Relaxed surfaces of ZnFe5 (P4/mmm)

Miller indices refer to the conventional cell with roughly a = 2.9 Å, c = 8.8 Å. A slab's termination, or an adsorbate's site, needn't be the most stable one. Unless it was free, the lattice is the bulk crystal's, which may come from another functional.

A (001) slab with H added as an adsorbate (20 Fe, 1 H and 4 Zn atoms, net moment 50.7 μB), relaxed in RPBE with the first 12 atoms held:
25
Lattice="5.8811 0 0 0 5.8811 0 0 0 21.2269" pbc="T T F"
Zn 0 0 5.85
Zn 2.941 0 5.85
Zn 0 2.941 5.85
Zn 2.941 2.941 5.85
Fe 1.47 1.47 7.331
Fe 4.411 1.47 7.331
Fe 1.47 4.411 7.331
Fe 4.411 4.411 7.331
Fe 0 0 8.703
Fe 2.941 0 8.703
Fe 0 2.941 8.703
Fe 2.941 2.941 8.703
Fe 1.466 1.466 10.112
Fe 4.415 1.466 10.112
Fe 1.466 4.415 10.112
Fe 4.415 4.415 10.112
Fe 0 0 11.615
Fe 2.941 0 11.563
Fe 0 2.941 11.563
Fe 2.941 2.941 11.574
Fe 1.495 1.495 12.896
Fe 4.387 1.495 12.896
Fe 1.495 4.387 12.896
Fe 4.387 4.387 12.896
H 0 0 13.328

A (001) slab with H added as an adsorbate (20 Fe, 1 H and 4 Zn atoms, net moment 50.2 μB), relaxed in RPBE with the first 12 atoms held:
25
Lattice="5.8811 0 0 0 5.8811 0 0 0 21.2269" pbc="T T F"
Zn 0 0 5.85
Zn 2.941 0 5.85
Zn 0 2.941 5.85
Zn 2.941 2.941 5.85
Fe 1.47 1.47 7.331
Fe 4.411 1.47 7.331
Fe 1.47 4.411 7.331
Fe 4.411 4.411 7.331
Fe 0 0 8.703
Fe 2.941 0 8.703
Fe 0 2.941 8.703
Fe 2.941 2.941 8.703
Fe 1.47 1.475 10.119
Fe 4.411 1.484 10.113
Fe 1.47 4.406 10.119
Fe 4.411 4.397 10.113
Fe 2.952 0 11.545
Fe 5.87 0 11.545
Fe 0.03 2.941 11.58
Fe 2.911 2.941 11.58
Fe 1.47 1.365 12.949
Fe 4.411 1.507 12.863
Fe 4.411 4.374 12.863
Fe 1.47 4.516 12.949
H 1.47 0 14.016

A (001) slab with N added as an adsorbate (20 Fe, 1 N and 4 Zn atoms, net moment 48.8 μB), relaxed in RPBE with the first 12 atoms held:
25
Lattice="5.8811 0 0 0 5.8811 0 0 0 21.2269" pbc="T T F"
Zn 0 0 5.85
Zn 2.941 0 5.85
Zn 0 2.941 5.85
Zn 2.941 2.941 5.85
Fe 1.47 1.47 7.331
Fe 4.411 1.47 7.331
Fe 1.47 4.411 7.331
Fe 4.411 4.411 7.331
Fe 0 0 8.703
Fe 2.941 0 8.703
Fe 0 2.941 8.703
Fe 2.941 2.941 8.703
Fe 1.493 1.493 10.113
Fe 4.389 1.493 10.113
Fe 1.493 4.388 10.113
Fe 4.389 4.388 10.113
Fe 0.001 0 11.384
Fe 2.942 0 11.57
Fe 0 2.941 11.57
Fe 2.941 2.941 11.66
Fe 1.38 1.38 12.924
Fe 4.503 1.379 12.926
Fe 1.38 4.501 12.924
Fe 4.503 4.502 12.926
N 0.003 0 13.318

A (001) slab (20 Fe and 4 Zn atoms, net moment 50.6 μB), relaxed in RPBE with the first 12 atoms held:
24
Lattice="5.8811 0 0 0 5.8811 0 0 0 21.2269" pbc="T T F"
Zn 0 0 5.85
Zn 2.941 0 5.85
Zn 0 2.941 5.85
Zn 2.941 2.941 5.85
Fe 1.47 1.47 7.331
Fe 4.411 1.47 7.331
Fe 1.47 4.411 7.331
Fe 4.411 4.411 7.331
Fe 0 0 8.703
Fe 2.941 0 8.703
Fe 0 2.941 8.703
Fe 2.941 2.941 8.703
Fe 1.47 1.47 10.114
Fe 4.412 1.47 10.113
Fe 1.47 4.411 10.114
Fe 4.412 4.411 10.113
Fe 0.001 0 11.573
Fe 2.942 0 11.573
Fe 0 2.941 11.573
Fe 2.941 2.941 11.573
Fe 1.471 1.471 12.89
Fe 4.412 1.47 12.892
Fe 1.471 4.41 12.89
Fe 4.412 4.411 12.892
